Relaxed structures from a DFT study of interstitial H at the threading edge (a-type) dislocation in SiC (P63mc)

They can include metastable forms and reference structures, such as a clean host or a free molecule. Learned potentials proposed many of the starting structures, and made any amorphous part.

The defect in the dipole's cell (C240HSi240, net moment 1 μB), relaxed in r2SCAN:
481
Lattice="13.9724 -16.1839 0.0157 16.7774 16.1839 -0.0009 0 0 10.0766" pbc="T T T"
Si 19.756 -5.726 0.012
Si 3.009 -3.275 0.006
Si 8.9 -3.333 0.008
Si 11.847 -3.2 0.007
Si 24.579 -3.048 0.013
Si 9.939 -0.523 0.006
Si 26.511 -0.405 0.014
Si 23.362 -0.294 0.029
Si 4.053 2.112 0.01
Si 7.646 2.103 0.022
Si 9.008 4.92 0.001
Si 21.188 5.182 0.007
Si 16.814 13.043 0
Si 4.805 -0.775 0.076
Si 7.109 -0.803 0.111
Si 19.141 -0.258 0.053
C 5.957 -3.478 1.849
C 14.852 -13.965 1.899
C 10.432 -11.253 1.888
C 13.5 -11.275 1.897
C 16.633 -11.307 1.907
C 8.997 -8.601 1.882
C 12.039 -8.607 1.892
C 15.118 -8.587 1.9
C 18.237 -8.554 1.906
C 21.333 -8.526 1.91
C 7.482 -6.016 1.876
C 10.501 -5.967 1.886
C 13.528 -5.906 1.895
C 16.615 -5.842 1.898
C 19.762 -5.702 1.912
C 22.893 -5.727 1.907
C 8.903 -3.367 1.884
C 3.024 -3.27 1.887
C 11.846 -3.226 1.896
C 14.876 -3.166 1.898
C 24.624 -3.073 1.908
C 18.003 -3.05 1.904
C 21.372 -2.855 1.903
C 7.29 -0.759 1.937
C 4.675 -0.685 1.926
C 1.841 -0.495 1.875
C 10.024 -0.544 1.885
C 12.952 -0.455 1.889
C 15.943 -0.393 1.891
C 26.558 -0.414 1.9
C 29.603 -0.445 1.897
C 23.507 -0.31 1.901
C 18.837 -0.122 1.862
C 4.112 2.099 1.896
C 7.506 2.061 1.904
C 10.771 2.217 1.893
C 13.871 2.299 1.883
C 25.507 2.307 1.881
C 28.524 2.25 1.892
C 16.837 2.405 1.868
C 19.746 2.544 1.859
C 22.587 2.459 1.865
C 5.822 4.823 1.893
C 8.976 4.894 1.901
C 12.1 4.979 1.891
C 15.155 5.038 1.882
C 24.192 5.015 1.876
C 18.162 5.095 1.875
C 21.184 5.12 1.877
C 22.724 7.638 1.876
C 10.467 7.684 1.893
C 13.563 7.699 1.887
C 16.614 7.711 1.882
C 19.653 7.682 1.878
C 21.201 10.208 1.874
C 18.18 10.324 1.882
C 12.058 10.389 1.888
C 15.141 10.373 1.885
C 16.822 13.028 1.887
C 13.771 13.06 1.888
Si 13.219 -14.861 2.526
Si 11.925 -12.163 2.524
Si 15.023 -12.182 2.523
Si 10.501 -9.496 2.523
Si 13.567 -9.494 2.525
Si 16.675 -9.487 2.526
Si 19.792 -9.498 2.526
Si 8.999 -6.866 2.522
Si 5.947 -6.829 2.521
Si 12.028 -6.841 2.524
Si 15.094 -6.786 2.525
Si 18.218 -6.698 2.527
Si 21.326 -6.657 2.531
Si 4.449 -4.257 2.514
Si 7.452 -4.3 2.515
Si 10.416 -4.216 2.522
Si 13.404 -4.122 2.524
Si 16.501 -4.037 2.525
Si 26.141 -4.006 2.534
Si 22.957 -3.883 2.545
Si 19.725 -3.806 2.541
Si 5.973 -1.777 2.511
Si 8.721 -1.621 2.521
Si 3.192 -1.508 2.533
Si 11.557 -1.44 2.52
Si 14.532 -1.379 2.514
Si 17.61 -1.27 2.508
Si 24.938 -1.3 2.537
Si 28.019 -1.348 2.531
Si 5.719 0.972 2.47
Si 9.28 1.18 2.505
Si 2.377 1.254 2.505
Si 12.429 1.321 2.512
Si 15.459 1.39 2.508
Si 23.952 1.448 2.521
Si 26.937 1.355 2.526
Si 18.376 1.547 2.485
Si 21.125 1.533 2.538
Si 4.214 3.918 2.5
Si 7.421 3.901 2.5
Si 10.59 4.024 2.51
Si 13.678 4.092 2.513
Si 25.654 4.069 2.52
Si 16.695 4.162 2.509
Si 22.654 4.193 2.516
Si 19.69 4.257 2.514
Si 8.928 6.734 2.516
Si 12.033 6.784 2.517
Si 15.1 6.81 2.517
Si 18.132 6.831 2.517
Si 21.183 6.833 2.521
Si 24.232 6.751 2.519
Si 19.667 9.407 2.52
Si 10.476 9.51 2.518
Si 13.587 9.485 2.517
Si 16.642 9.466 2.519
Si 15.261 12.144 2.518
Si 18.27 12.073 2.521
Si 17.07 14.803 2.516
Si 21.834 -1.04 2.632
C 5.954 -1.867 4.327
C 13.266 -14.866 4.426
C 11.946 -12.171 4.42
C 15.04 -12.186 4.423
C 10.508 -9.505 4.414
C 13.575 -9.501 4.421
C 16.68 -9.491 4.428
C 19.793 -9.514 4.435
C 9.002 -6.877 4.405
C 12.027 -6.853 4.415
C 5.944 -6.837 4.401
C 15.089 -6.793 4.425
C 18.217 -6.707 4.434
C 21.327 -6.676 4.438
C 4.443 -4.285 4.387
C 7.453 -4.331 4.391
C 10.412 -4.242 4.405
C 13.383 -4.137 4.418
C 16.483 -4.047 4.43
C 26.167 -4.016 4.435
C 19.728 -3.81 4.444
C 8.747 -1.699 4.401
C 3.234 -1.53 4.407
C 11.515 -1.468 4.414
C 14.48 -1.405 4.411
C 28.071 -1.36 4.426
C 17.541 -1.316 4.399
C 24.995 -1.308 4.427
C 21.932 -1.213 4.425
C 5.662 1.054 4.415
C 9.255 1.178 4.422
C 2.414 1.258 4.416
C 12.378 1.309 4.418
C 26.982 1.345 4.42
C 15.406 1.376 4.413
C 23.98 1.42 4.411
C 18.326 1.549 4.403
C 21.135 1.685 4.392
C 4.217 3.926 4.411
C 7.411 3.873 4.415
C 10.576 4.01 4.415
C 13.659 4.075 4.414
C 16.678 4.148 4.407
C 25.667 4.056 4.414
C 22.671 4.214 4.395
C 19.665 4.272 4.393
C 8.922 6.716 4.419
C 12.03 6.768 4.416
C 15.096 6.798 4.411
C 18.123 6.83 4.402
C 21.178 6.832 4.399
C 24.238 6.753 4.405
C 19.664 9.397 4.398
C 10.486 9.485 4.422
C 13.597 9.475 4.415
C 16.648 9.46 4.406
C 15.287 12.134 4.41
C 18.288 12.063 4.4
C 17.121 14.787 4.411
C 22.98 -3.944 4.453
H 21.119 0.659 4.792
Si 14.881 -13.971 5.047
Si 10.443 -11.266 5.044
Si 13.513 -11.284 5.043
Si 16.638 -11.313 5.04
Si 9.001 -8.608 5.042
Si 12.041 -8.618 5.043
Si 15.118 -8.595 5.043
Si 18.238 -8.566 5.045
Si 21.332 -8.54 5.047
Si 7.479 -6.035 5.041
Si 10.495 -5.984 5.043
Si 13.517 -5.919 5.043
Si 16.607 -5.853 5.046
Si 19.764 -5.719 5.044
Si 5.952 -3.524 5.046
Si 8.892 -3.423 5.048
Si 3.048 -3.285 5.034
Si 11.816 -3.244 5.042
Si 14.843 -3.182 5.043
Si 17.99 -3.075 5.049
Si 24.651 -3.078 5.05
Si 4.788 -0.703 5.001
Si 12.881 -0.47 5.047
Si 15.845 -0.387 5.047
Si 23.511 -0.351 5.032
Si 26.609 -0.425 5.047
Si 7.494 2.019 5.038
Si 4.11 2.112 5.022
Si 10.743 2.211 5.038
Si 28.556 2.238 5.047
Si 13.831 2.287 5.041
Si 25.526 2.283 5.047
Si 22.629 2.486 5.034
Si 19.716 2.567 5.047
Si 5.82 4.81 5.03
Si 8.966 4.871 5.027
Si 12.089 4.966 5.034
Si 15.143 5.027 5.038
Si 24.205 5.018 5.039
Si 18.149 5.099 5.038
Si 21.182 5.111 5.031
Si 22.721 7.63 5.039
Si 10.47 7.666 5.034
Si 13.564 7.691 5.036
Si 16.613 7.708 5.037
Si 19.651 7.677 5.037
Si 21.198 10.195 5.039
Si 18.188 10.318 5.036
Si 12.071 10.381 5.037
Si 15.154 10.368 5.037
Si 16.854 13.019 5.036
Si 13.805 13.055 5.035
Si 22.911 -5.758 5.051
Si 21.442 -2.89 5.055
Si 7.262 -1.02 5.097
Si 9.951 -0.561 5.063
Si 1.916 -0.505 5.057
Si 29.663 -0.455 5.054
Si 18.644 -0.105 5.107
Si 16.797 2.397 5.052
C 14.87 -13.966 6.941
C 13.506 -11.271 6.933
C 16.63 -11.304 6.936
C 10.442 -11.249 6.929
C 9.006 -8.582 6.922
C 12.04 -8.598 6.93
C 15.117 -8.585 6.937
C 18.236 -8.569 6.944
C 21.334 -8.54 6.947
C 7.484 -6.002 6.916
C 10.494 -5.949 6.925
C 13.52 -5.898 6.933
C 16.613 -5.845 6.943
C 19.754 -5.731 6.946
C 5.953 -3.501 6.907
C 8.868 -3.352 6.914
C 3.041 -3.282 6.904
C 11.811 -3.219 6.926
C 14.856 -3.164 6.932
C 17.999 -3.067 6.943
C 24.605 -3.063 6.948
C 5.131 -0.785 6.875
C 6.768 -0.808 6.889
C 2.039 -0.509 6.938
C 9.799 -0.548 6.94
C 12.859 -0.464 6.932
C 29.686 -0.451 6.941
C 15.894 -0.408 6.926
C 26.611 -0.42 6.938
C 18.93 -0.307 6.894
C 23.567 -0.336 6.919
C 4.11 2.116 6.926
C 7.582 2.093 6.936
C 10.79 2.232 6.934
C 28.547 2.247 6.936
C 13.869 2.296 6.931
C 25.524 2.3 6.932
C 16.859 2.37 6.931
C 22.631 2.54 6.897
C 19.74 2.576 6.905
C 5.831 4.803 6.932
C 8.993 4.906 6.923
C 12.107 4.988 6.926
C 15.163 5.034 6.924
C 24.208 5.05 6.919
C 18.159 5.114 6.916
C 21.183 5.167 6.9
C 10.47 7.687 6.93
C 13.568 7.705 6.927
C 16.615 7.723 6.92
C 19.648 7.705 6.912
C 22.725 7.665 6.914
C 21.197 10.219 6.912
C 18.184 10.334 6.915
C 12.057 10.398 6.931
C 15.149 10.383 6.924
C 16.85 13.031 6.919
C 13.784 13.066 6.924
C 22.883 -5.73 6.953
C 21.317 -2.865 6.962
Si 4.578 -2.494 7.545
Si 22.338 0.838 7.547
Si 16.524 -13.108 7.569
Si 13.36 -13.049 7.567
Si 11.991 -10.37 7.564
Si 15.084 -10.388 7.564
Si 18.23 -10.425 7.566
Si 8.965 -10.318 7.564
Si 7.49 -7.717 7.562
Si 10.521 -7.706 7.563
Si 13.567 -7.69 7.564
Si 16.662 -7.667 7.565
Si 19.778 -7.601 7.567
Si 22.877 -7.579 7.572
Si 5.957 -5.185 7.563
Si 8.961 -5.098 7.566
Si 11.965 -5.005 7.562
Si 15.021 -4.965 7.563
Si 18.134 -4.884 7.565
Si 24.492 -4.86 7.569
Si 21.316 -4.761 7.571
Si 7.34 -2.546 7.569
Si 10.242 -2.33 7.564
Si 13.25 -2.256 7.561
Si 16.324 -2.199 7.562
Si 26.26 -2.191 7.568
Si 19.519 -2.075 7.556
Si 23.083 -2.076 7.573
Si 3.758 0.342 7.566
Si 8.082 0.339 7.586
Si 0.565 0.446 7.56
Si 11.223 0.455 7.569
Si 14.277 0.518 7.568
Si 25.168 0.535 7.568
Si 28.216 0.479 7.57
Si 17.268 0.613 7.576
Si 20.114 0.893 7.554
Si 5.839 2.932 7.569
Si 9.121 3.097 7.557
Si 12.272 3.197 7.56
Si 27.077 3.17 7.566
Si 15.311 3.262 7.565
Si 24.133 3.318 7.563
Si 18.252 3.388 7.567
Si 21.199 3.474 7.555
Si 7.388 5.782 7.553
Si 10.518 5.868 7.554
Si 13.612 5.921 7.557
Si 16.643 5.974 7.559
Si 19.661 5.99 7.559
Si 22.717 5.952 7.56
Si 21.19 8.507 7.558
Si 12.021 8.601 7.556
Si 15.099 8.613 7.557
Si 18.144 8.591 7.556
Si 19.729 11.157 7.556
Si 13.637 11.287 7.555
Si 16.706 11.262 7.555
Si 18.425 13.901 7.555
Si 15.384 13.96 7.554
C 8.954 -10.313 9.445
C 7.492 -7.701 9.442
C 5.961 -5.154 9.434
C 8.978 -5.079 9.449
C 4.522 -2.48 9.428
C 7.398 -2.504 9.435
C 3.569 0.37 9.434
C 8.281 0.379 9.442
C 11.335 0.478 9.449
C 17.427 0.611 9.442
C 22.041 0.844 9.436
C 20.405 0.88 9.435
C 15.357 3.275 9.445
C 24.098 3.319 9.434
C 18.295 3.385 9.431
C 21.201 3.517 9.42
C 16.656 5.976 9.443
C 19.665 6.005 9.437
C 22.72 5.968 9.437
C 21.195 8.519 9.44
C 15.098 8.619 9.449
C 18.141 8.598 9.444
C 19.715 11.163 9.445
C 16.69 11.271 9.449
C 18.375 13.913 9.446
C 15.337 13.968 9.449
C 14.44 -15.724 9.459
C 16.496 -13.098 9.472
C 13.324 -13.037 9.462
C 11.979 -10.36 9.456
C 15.074 -10.379 9.466
C 18.23 -10.424 9.473
C 10.523 -7.697 9.451
C 13.568 -7.678 9.46
C 16.665 -7.659 9.467
C 19.776 -7.589 9.474
C 22.877 -7.572 9.476
C 11.981 -4.987 9.457
C 15.038 -4.949 9.461
C 18.145 -4.867 9.468
C 24.479 -4.853 9.47
C 21.313 -4.758 9.48
C 10.294 -2.304 9.453
C 13.303 -2.237 9.458
C 16.375 -2.179 9.463
C 26.214 -2.184 9.469
C 19.564 -2.051 9.479
C 23.032 -2.08 9.477
C 14.377 0.534 9.454
C 28.134 0.49 9.461
C 25.043 0.552 9.461
C 5.844 2.891 9.466
C 9.155 3.114 9.465
C 12.314 3.213 9.456
C 27.041 3.184 9.451
C 7.389 5.785 9.461
C 10.53 5.879 9.459
C 13.627 5.931 9.451
C 12.02 8.608 9.454
C 13.62 11.295 9.451
Si 14.82 -13.96 10.086
Si 13.486 -11.264 10.084
Si 16.615 -11.299 10.086
Si 10.422 -11.24 10.081
Si 8.997 -8.577 10.081
Si 12.035 -8.591 10.082
Si 15.113 -8.577 10.082
Si 18.236 -8.563 10.084
Si 21.334 -8.529 10.088
Si 7.484 -5.981 10.081
Si 10.502 -5.941 10.082
Si 13.53 -5.886 10.081
Si 16.623 -5.833 10.08
Si 22.883 -5.722 10.086
Si 5.953 -3.437 10.064
Si 14.891 -3.146 10.082
Si 18.031 -3.045 10.081
Si 21.321 -2.885 10.085
Si 1.908 -0.497 10.069
Si 12.95 -0.445 10.081
Si 16.004 -0.386 10.082
Si 29.602 -0.441 10.088
Si 10.844 2.246 10.079
Si 13.925 2.311 10.075
Si 25.47 2.313 10.079
Si 28.496 2.255 10.083
Si 16.923 2.383 10.068
Si 22.57 2.521 10.077
Si 19.817 2.558 10.074
Si 5.831 4.803 10.07
Si 12.127 5.001 10.075
Si 15.183 5.047 10.074
Si 24.189 5.046 10.078
Si 18.185 5.115 10.077
Si 10.475 7.698 10.073
Si 13.571 7.716 10.074
Si 16.62 7.727 10.076
Si 19.654 7.717 10.078
Si 22.728 7.675 10.078
Si 21.202 10.239 10.078
Si 18.174 10.339 10.077
Si 12.048 10.409 10.072
Si 15.137 10.391 10.075
Si 13.75 13.078 10.075

The defect in the dipole's cell (C240HSi240, charge -1), relaxed in r2SCAN:
481
Lattice="13.9724 -16.1839 0.0157 16.7774 16.1839 -0.0009 0 0 10.0766" pbc="T T T"
Si 19.754 -5.717 0.013
Si 3.006 -3.278 0.006
Si 8.897 -3.332 0.009
Si 11.844 -3.198 0.008
Si 18.027 -3.039 0.01
Si 24.576 -3.044 0.014
Si 21.312 -2.872 0.014
Si 9.935 -0.52 0.006
Si 12.947 -0.443 0.006
Si 16.003 -0.384 0.011
Si 26.514 -0.403 0.015
Si 23.371 -0.292 0.038
Si 4.055 2.112 0.01
Si 7.648 2.105 0.022
Si 22.572 2.518 0.01
Si 21.189 5.173 0.01
Si 16.812 13.04 0.001
Si 13.749 13.078 -0.002
Si 4.8 -0.778 0.077
Si 7.102 -0.801 0.11
Si 19.132 -0.262 0.104
C 5.952 -3.481 1.849
C 14.857 -13.965 1.898
C 10.436 -11.251 1.888
C 13.503 -11.274 1.897
C 16.636 -11.307 1.907
C 8.998 -8.6 1.883
C 12.038 -8.606 1.892
C 15.118 -8.586 1.899
C 18.237 -8.55 1.906
C 21.332 -8.521 1.909
C 7.48 -6.017 1.877
C 10.497 -5.964 1.887
C 13.523 -5.906 1.895
C 16.61 -5.841 1.898
C 19.759 -5.693 1.912
C 22.889 -5.715 1.907
C 8.895 -3.363 1.885
C 3.02 -3.274 1.887
C 11.838 -3.224 1.897
C 14.866 -3.168 1.899
C 24.627 -3.072 1.907
C 17.988 -3.049 1.906
C 21.367 -2.823 1.904
C 7.275 -0.755 1.939
C 4.668 -0.69 1.926
C 1.84 -0.496 1.874
C 10.011 -0.541 1.885
C 12.935 -0.454 1.889
C 15.914 -0.399 1.891
C 26.574 -0.414 1.9
C 29.609 -0.446 1.897
C 23.546 -0.312 1.901
C 18.842 -0.153 1.911
C 4.117 2.096 1.896
C 7.509 2.064 1.904
C 10.771 2.221 1.893
C 13.871 2.299 1.884
C 25.519 2.311 1.881
C 28.531 2.251 1.891
C 16.844 2.394 1.87
C 19.762 2.514 1.86
C 22.6 2.464 1.87
C 5.823 4.825 1.892
C 8.976 4.898 1.9
C 12.101 4.98 1.891
C 15.159 5.033 1.883
C 24.197 5.018 1.878
C 18.169 5.082 1.877
C 21.186 5.112 1.879
C 22.723 7.635 1.878
C 10.466 7.688 1.892
C 13.565 7.698 1.887
C 16.616 7.704 1.883
C 19.654 7.676 1.879
C 21.199 10.205 1.874
C 18.179 10.319 1.883
C 12.059 10.389 1.888
C 15.142 10.37 1.886
C 16.822 13.025 1.887
C 13.773 13.058 1.888
Si 13.223 -14.861 2.526
Si 11.928 -12.162 2.524
Si 15.026 -12.181 2.522
Si 10.502 -9.495 2.523
Si 13.568 -9.493 2.525
Si 16.676 -9.484 2.525
Si 19.792 -9.492 2.524
Si 8.997 -6.866 2.523
Si 5.945 -6.833 2.522
Si 12.026 -6.839 2.524
Si 15.092 -6.783 2.525
Si 18.217 -6.688 2.526
Si 21.323 -6.644 2.529
Si 4.446 -4.262 2.515
Si 7.448 -4.302 2.516
Si 10.411 -4.213 2.522
Si 13.399 -4.12 2.524
Si 16.496 -4.032 2.526
Si 26.138 -4.005 2.533
Si 22.946 -3.856 2.542
Si 19.718 -3.776 2.54
Si 5.964 -1.782 2.511
Si 8.71 -1.615 2.522
Si 3.187 -1.513 2.533
Si 11.546 -1.437 2.521
Si 14.516 -1.378 2.516
Si 17.591 -1.257 2.515
Si 24.949 -1.298 2.533
Si 28.024 -1.349 2.53
Si 5.733 0.962 2.467
Si 9.285 1.187 2.505
Si 2.381 1.253 2.504
Si 12.431 1.322 2.513
Si 15.464 1.382 2.51
Si 23.962 1.449 2.516
Si 26.943 1.354 2.525
Si 18.388 1.511 2.492
Si 21.154 1.477 2.532
Si 4.217 3.917 2.499
Si 7.423 3.904 2.5
Si 10.591 4.026 2.51
Si 13.681 4.088 2.513
Si 16.7 4.146 2.51
Si 25.657 4.07 2.519
Si 19.697 4.227 2.514
Si 22.66 4.186 2.517
Si 8.927 6.74 2.514
Si 24.233 6.749 2.52
Si 12.032 6.786 2.516
Si 15.101 6.803 2.517
Si 18.135 6.818 2.518
Si 21.182 6.823 2.522
Si 19.665 9.399 2.521
Si 10.471 9.518 2.516
Si 13.586 9.483 2.517
Si 16.642 9.459 2.519
Si 15.26 12.141 2.518
Si 18.267 12.068 2.521
Si 17.071 14.8 2.516
Si 21.812 -0.929 2.614
C 5.949 -1.87 4.328
C 13.269 -14.867 4.426
C 11.948 -12.171 4.42
C 15.042 -12.186 4.423
C 10.508 -9.504 4.415
C 13.575 -9.501 4.421
C 16.68 -9.489 4.427
C 19.793 -9.51 4.434
C 9 -6.876 4.406
C 12.023 -6.852 4.416
C 5.943 -6.838 4.402
C 15.085 -6.793 4.425
C 18.215 -6.703 4.434
C 21.324 -6.668 4.436
C 4.44 -4.288 4.388
C 7.45 -4.331 4.392
C 10.406 -4.239 4.406
C 13.375 -4.137 4.419
C 16.472 -4.049 4.43
C 26.166 -4.014 4.435
C 19.72 -3.799 4.444
C 8.738 -1.694 4.402
C 3.23 -1.534 4.407
C 11.506 -1.465 4.416
C 14.466 -1.402 4.414
C 28.07 -1.36 4.426
C 17.5 -1.31 4.408
C 24.99 -1.305 4.427
C 21.903 -1.192 4.425
C 5.667 1.049 4.415
C 9.255 1.182 4.422
C 2.416 1.256 4.416
C 12.377 1.31 4.419
C 26.985 1.346 4.42
C 15.406 1.369 4.415
C 23.984 1.423 4.411
C 18.331 1.542 4.405
C 21.14 1.701 4.387
C 4.219 3.925 4.41
C 7.412 3.875 4.414
C 10.576 4.013 4.415
C 13.659 4.073 4.414
C 16.679 4.14 4.409
C 25.67 4.057 4.415
C 22.676 4.219 4.397
C 19.666 4.271 4.394
C 8.921 6.72 4.418
C 12.029 6.77 4.416
C 15.096 6.795 4.412
C 18.122 6.826 4.403
C 21.179 6.829 4.4
C 24.24 6.755 4.406
C 19.662 9.393 4.399
C 10.483 9.49 4.421
C 13.596 9.474 4.415
C 16.646 9.457 4.407
C 15.286 12.133 4.411
C 18.286 12.06 4.401
C 17.12 14.785 4.411
C 22.976 -3.931 4.451
H 21.105 0.683 4.807
Si 14.883 -13.972 5.046
Si 10.444 -11.266 5.044
Si 13.514 -11.283 5.043
Si 16.64 -11.311 5.039
Si 9 -8.607 5.043
Si 12.04 -8.617 5.043
Si 15.118 -8.593 5.043
Si 18.237 -8.56 5.044
Si 21.331 -8.532 5.046
Si 7.477 -6.036 5.042
Si 10.493 -5.981 5.043
Si 13.514 -5.917 5.043
Si 16.603 -5.848 5.045
Si 19.759 -5.704 5.042
Si 22.908 -5.745 5.048
Si 5.948 -3.526 5.046
Si 8.887 -3.419 5.048
Si 3.044 -3.289 5.035
Si 11.811 -3.241 5.042
Si 14.837 -3.176 5.042
Si 17.972 -3.057 5.047
Si 24.647 -3.073 5.048
Si 21.432 -2.872 5.05
Si 4.783 -0.707 5.001
Si 12.881 -0.471 5.047
Si 15.862 -0.403 5.045
Si 26.605 -0.425 5.047
Si 23.5 -0.345 5.032
Si 18.757 -0.154 5.022
Si 7.5 2.022 5.038
Si 4.114 2.11 5.021
Si 10.748 2.213 5.038
Si 28.556 2.238 5.046
Si 13.839 2.281 5.041
Si 25.525 2.283 5.047
Si 22.627 2.488 5.033
Si 19.712 2.56 5.044
Si 5.822 4.814 5.029
Si 8.968 4.875 5.027
Si 12.092 4.965 5.033
Si 15.147 5.019 5.037
Si 24.206 5.018 5.04
Si 18.149 5.09 5.038
Si 21.181 5.105 5.032
Si 22.72 7.627 5.04
Si 10.47 7.67 5.032
Si 13.565 7.689 5.036
Si 16.613 7.702 5.037
Si 19.65 7.67 5.038
Si 21.195 10.191 5.04
Si 18.187 10.313 5.036
Si 12.069 10.384 5.036
Si 15.153 10.366 5.037
Si 16.852 13.017 5.036
Si 13.803 13.055 5.034
Si 7.253 -1.013 5.095
Si 9.948 -0.559 5.064
Si 1.914 -0.507 5.056
Si 29.661 -0.456 5.053
Si 16.81 2.378 5.051
C 14.872 -13.966 6.94
C 13.508 -11.27 6.933
C 16.632 -11.303 6.935
C 10.443 -11.248 6.929
C 9.006 -8.582 6.923
C 12.04 -8.597 6.93
C 15.116 -8.584 6.936
C 18.236 -8.566 6.943
C 21.333 -8.535 6.946
C 7.483 -6.003 6.916
C 10.491 -5.947 6.925
C 13.517 -5.897 6.934
C 16.61 -5.844 6.943
C 19.751 -5.725 6.945
C 5.95 -3.502 6.908
C 3.038 -3.285 6.904
C 8.864 -3.35 6.915
C 11.807 -3.218 6.926
C 14.85 -3.163 6.933
C 17.991 -3.065 6.944
C 24.606 -3.06 6.948
C 5.127 -0.786 6.875
C 6.764 -0.808 6.889
C 2.039 -0.51 6.938
C 9.794 -0.545 6.941
C 12.854 -0.463 6.933
C 29.687 -0.451 6.941
C 15.889 -0.41 6.928
C 26.613 -0.418 6.937
C 18.927 -0.311 6.875
C 23.569 -0.333 6.92
C 4.112 2.116 6.924
C 7.583 2.095 6.935
C 10.789 2.234 6.933
C 28.55 2.248 6.935
C 13.869 2.295 6.931
C 25.527 2.301 6.932
C 16.861 2.362 6.932
C 22.634 2.539 6.899
C 19.743 2.569 6.908
C 5.832 4.805 6.931
C 8.993 4.908 6.923
C 12.108 4.988 6.926
C 15.164 5.03 6.925
C 24.21 5.05 6.92
C 18.16 5.108 6.917
C 21.184 5.163 6.902
C 10.469 7.689 6.929
C 13.568 7.704 6.927
C 16.615 7.719 6.921
C 19.648 7.701 6.913
C 22.725 7.663 6.915
C 21.196 10.216 6.913
C 18.183 10.331 6.916
C 12.057 10.399 6.931
C 15.148 10.381 6.924
C 16.849 13.029 6.919
C 13.784 13.065 6.924
C 22.882 -5.725 6.952
C 21.316 -2.859 6.961
Si 4.575 -2.496 7.546
Si 16.526 -13.107 7.568
Si 13.361 -13.048 7.566
Si 11.992 -10.369 7.564
Si 15.084 -10.386 7.564
Si 18.231 -10.42 7.565
Si 8.965 -10.319 7.565
Si 7.488 -7.719 7.563
Si 10.52 -7.705 7.564
Si 13.566 -7.688 7.564
Si 16.661 -7.663 7.565
Si 19.777 -7.592 7.565
Si 22.877 -7.572 7.57
Si 5.954 -5.187 7.563
Si 8.959 -5.097 7.567
Si 11.963 -5.003 7.563
Si 15.019 -4.961 7.563
Si 18.131 -4.875 7.565
Si 24.49 -4.856 7.569
Si 21.313 -4.749 7.57
Si 7.336 -2.545 7.569
Si 10.239 -2.328 7.564
Si 13.248 -2.253 7.562
Si 16.321 -2.194 7.564
Si 26.259 -2.189 7.568
Si 19.507 -2.059 7.558
Si 23.079 -2.072 7.574
Si 3.756 0.341 7.566
Si 8.08 0.34 7.585
Si 0.564 0.446 7.559
Si 11.223 0.456 7.568
Si 14.282 0.515 7.567
Si 25.167 0.536 7.568
Si 28.215 0.479 7.569
Si 17.285 0.595 7.565
Si 22.334 0.837 7.553
Si 20.107 0.878 7.559
Si 5.841 2.934 7.568
Si 9.123 3.099 7.557
Si 12.276 3.196 7.559
Si 27.077 3.171 7.566
Si 15.318 3.253 7.565
Si 24.132 3.316 7.565
Si 18.254 3.376 7.568
Si 21.197 3.466 7.557
Si 7.389 5.788 7.552
Si 10.52 5.87 7.554
Si 13.616 5.918 7.557
Si 22.716 5.947 7.561
Si 16.645 5.966 7.559
Si 19.661 5.983 7.56
Si 21.189 8.502 7.559
Si 12.022 8.601 7.555
Si 15.1 8.61 7.557
Si 18.144 8.585 7.557
Si 19.727 11.153 7.556
Si 13.636 11.287 7.555
Si 16.705 11.259 7.555
Si 18.423 13.899 7.555
Si 15.383 13.959 7.554
C 8.955 -10.312 9.446
C 7.491 -7.702 9.443
C 5.959 -5.155 9.435
C 8.975 -5.078 9.45
C 4.518 -2.482 9.428
C 7.393 -2.503 9.436
C 3.568 0.37 9.434
C 8.274 0.379 9.442
C 11.329 0.48 9.449
C 17.427 0.607 9.441
C 22.043 0.84 9.444
C 20.402 0.865 9.444
C 15.359 3.272 9.446
C 24.101 3.319 9.435
C 18.298 3.378 9.433
C 21.203 3.51 9.422
C 16.659 5.972 9.444
C 19.666 6.001 9.438
C 22.721 5.965 9.438
C 21.195 8.516 9.44
C 15.099 8.617 9.449
C 18.141 8.594 9.445
C 19.714 11.16 9.445
C 16.69 11.269 9.449
C 18.374 13.912 9.446
C 15.338 13.968 9.449
C 14.441 -15.723 9.458
C 16.499 -13.097 9.471
C 13.328 -13.036 9.461
C 11.981 -10.359 9.456
C 15.075 -10.379 9.465
C 18.231 -10.422 9.472
C 10.522 -7.695 9.452
C 13.568 -7.677 9.46
C 16.664 -7.658 9.466
C 19.775 -7.585 9.473
C 22.877 -7.568 9.475
C 11.979 -4.986 9.458
C 15.035 -4.948 9.462
C 18.141 -4.866 9.468
C 24.479 -4.851 9.47
C 21.311 -4.752 9.479
C 10.289 -2.303 9.454
C 13.297 -2.236 9.459
C 16.369 -2.18 9.464
C 26.216 -2.183 9.469
C 19.557 -2.051 9.484
C 23.034 -2.077 9.477
C 14.371 0.534 9.454
C 28.139 0.491 9.46
C 25.051 0.555 9.46
C 5.845 2.893 9.466
C 9.154 3.116 9.464
C 12.314 3.214 9.456
C 27.046 3.186 9.451
C 7.39 5.788 9.46
C 10.53 5.881 9.458
C 13.629 5.929 9.451
C 12.021 8.609 9.454
C 13.62 11.294 9.451
Si 14.822 -13.96 10.085
Si 13.488 -11.263 10.083
Si 16.617 -11.297 10.086
Si 10.423 -11.24 10.081
Si 8.997 -8.577 10.081
Si 12.036 -8.589 10.082
Si 15.114 -8.575 10.082
Si 18.236 -8.558 10.084
Si 21.333 -8.523 10.087
Si 7.482 -5.982 10.081
Si 10.5 -5.94 10.082
Si 13.529 -5.884 10.082
Si 16.621 -5.829 10.081
Si 22.878 -5.713 10.087
Si 5.949 -3.439 10.064
Si 14.889 -3.143 10.084
Si 1.907 -0.498 10.069
Si 29.603 -0.441 10.088
Si 10.846 2.247 10.079
Si 13.929 2.309 10.076
Si 25.473 2.313 10.08
Si 28.499 2.256 10.083
Si 16.929 2.371 10.071
Si 19.82 2.544 10.08
Si 5.832 4.807 10.069
Si 9.009 4.923 10.077
Si 12.128 5.001 10.075
Si 15.186 5.04 10.075
Si 24.19 5.043 10.08
Si 18.188 5.104 10.079
Si 10.474 7.701 10.073
Si 13.571 7.713 10.074
Si 16.621 7.72 10.077
Si 19.654 7.71 10.079
Si 22.727 7.67 10.079
Si 21.2 10.235 10.078
Si 18.172 10.334 10.078
Si 12.046 10.41 10.072
Si 15.136 10.388 10.075
